Relaxed surfaces of SLa2BiSeNa (R3m)

Miller indices refer to the conventional cell with roughly a = 4.5 Å, c = 33.2 Å. A slab's termination, or an adsorbate's site, needn't be the most stable one. Unless it was free, the lattice is the bulk crystal's, which may come from another functional.

A (0001) slab (2 Bi, 4 La, 2 Na, 2 S and 2 Se atoms), relaxed in r2SCAN+rVV10 with the first 4 atoms held:
12
Lattice="4.4623 0 0 0 7.7289 0 0 0 26.8968" pbc="T T F"
Bi 0 0 12.761
Bi 2.231 3.864 12.761
La 2.231 1.288 14.854
La 0 5.153 14.854
Na 0 7.676 8.103
S 2.231 1.202 9.263
S 0 5.229 9.384
La 0 2.635 10.674
La 2.231 6.407 10.783
Se 0 2.631 16.401
Se 2.231 6.342 16.552
Na 0 5.062 18.054

A (11-20) slab (5 Bi, 10 La, 5 Na, 5 S and 5 Se atoms), relaxed in r2SCAN+rVV10:
30
Lattice="7.7289 0 0 2.5763 11.2568 0 0 0 24.5645" pbc="T T F"
Bi 2.658 3.472 7.593
Se 5.484 7.034 7.757
La 7.915 5.588 7.902
La 5.168 1.515 8.085
Na 4.44 9.557 8.093
S 7.487 0.023 8.245
La 3.998 5.645 9.89
La 1.33 1.624 9.999
Bi 6.53 3.628 10.03
Se 9.136 7.117 9.984
S 3.862 0.095 10.138
Na 8.9 9.872 10.262
S 7.726 0.151 12.282
La 5.178 1.655 12.282
Bi 2.654 3.648 12.282
La 7.846 5.724 12.282
Se 5.203 7.067 12.282
Na 5.046 9.867 12.282
Na 8.9 9.872 14.303
S 3.862 0.095 14.427
Bi 6.53 3.628 14.534
La 1.33 1.624 14.565
Se 9.136 7.117 14.58
La 3.998 5.645 14.675
S 7.487 0.023 16.319
La 5.168 1.515 16.48
Na 4.44 9.557 16.471
La 7.915 5.588 16.663
Se 5.484 7.034 16.808
Bi 2.658 3.472 16.972

A (0001) slab (1 Bi, 2 La, 1 Na, 1 S and 1 Se atoms), relaxed in r2SCAN+rVV10 with the first 2 atoms held:
6
Lattice="4.4623 0 0 -2.2311 3.8644 0 0 0 24.1254" pbc="T T F"
La 0 2.576 10.779
Bi 0 0 12.761
Na 0 0 8.046
S 2.231 1.288 9.043
La 2.231 1.288 14.976
Se 0 2.576 16.268

A (01-15) slab (5 Bi, 10 La, 5 Na, 5 S and 5 Se atoms), relaxed in r2SCAN+rVV10 with the first 11 atoms held:
30
Lattice="4.4623 0 0 2.2311 12.9692 0 0 0 30.4332" pbc="T T F"
S 2.231 5.335 12.154
Na 4.462 3.434 12.551
Se 4.462 12.079 14.528
La 2.231 10.179 14.926
Bi 4.462 7.723 15.004
La 2.231 5.364 15.138
S 4.462 3.416 15.508
Na 2.231 1.515 15.905
Se 2.231 10.16 17.883
La 4.462 8.26 18.28
Bi 2.231 5.804 18.358
Se 2.231 2.855 7.764
La 4.462 1.129 8.22
Bi 4.462 11.548 8.17
La 2.231 9.245 8.552
S 4.462 7.311 8.919
Na 2.231 5.321 8.985
Se 4.462 1.037 11.18
La 4.462 12.112 11.493
La 4.462 7.251 11.744
Bi 2.231 9.638 11.709
La 4.462 3.486 18.445
S 2.231 1.545 18.732
Na 2.231 12.687 18.901
Se 4.462 8.046 21.317
La 2.231 6.109 21.509
La 2.231 1.431 21.58
Na 4.462 10.787 21.684
S 2.231 12.579 21.692
Bi 4.462 3.768 21.849

A (01-18) slab (5 Bi, 10 La, 5 Na, 5 S and 5 Se atoms), relaxed in r2SCAN+rVV10 with the first 6 atoms held:
30
Lattice="4.4623 0 0 0 15.2615 0 0 0 28.0206" pbc="T T F"
Na 0 10.352 13.521
S 2.231 12.293 13.551
La 0 14.274 13.619
Bi 2.231 1.344 14.006
La 0 3.758 14.47
Se 2.231 5.698 14.5
Na 0 0.376 7.977
S 2.231 2.177 7.971
La 0 4.266 8.061
Bi 2.231 6.579 8.154
Se 2.231 10.9 8.564
La 0 9.057 8.732
Na 2.231 12.777 10.616
S 0 14.854 10.715
La 2.231 1.593 10.806
Bi 0 3.954 11.189
La 2.231 6.402 11.557
Se 0 8.356 11.592
Na 2.231 7.869 16.172
S 0 9.767 16.316
La 2.231 11.726 16.478
Bi 0 14.031 16.862
La 2.231 1.167 17.4
Se 0 3.089 17.356
Na 0 5.463 18.742
S 2.231 7.254 18.892
La 0 9.074 19.098
Bi 2.231 11.304 19.809
La 0 13.701 20.051
Se 2.231 0.318 20.213
